Relaxed structures: Ag3Sn with Pt on 4 of 18 Ag sites and Al on 1 of 6 Sn sites

The cell and atoms relaxed within their starting symmetry. The learned potential PET-MAD chose the sites of any additives.

The crystal (Ag14AlPt4Sn5), relaxed in r2SCAN:
24
Lattice="6.9514 0.2226 -0.2229 3.409 7.316 0.4689 0.3473 2.3842 8.7771" pbc="T T T"
Ag 2.446 3.309 0.887
Pt 0.698 0.819 1.32
Al 6.578 3.381 1.268
Pt 4.713 1.548 1.5
Sn 9.188 6.309 1.86
Ag 6.225 6.085 2.428
Ag 4.249 4.004 3.042
Sn 2.563 1.58 3.25
Pt 8.184 4.199 3.266
Ag 6.401 2.016 3.696
Ag 4.199 6.645 4.291
Ag 8.185 6.998 4.444
Sn 6.189 4.592 5.11
Ag 4.309 2.203 5.615
Ag 2.947 4.645 5.711
Ag 1.35 2.366 6.031
Ag 6.107 7.244 6.37
Sn 2.837 7.268 7.022
Ag 7.797 5.105 7.463
Ag 6.212 2.755 7.684
Ag 4.894 5.241 7.809
Sn 3.153 2.945 8.372
Pt 7.73 7.765 8.648
Ag 4.866 7.803 9.031
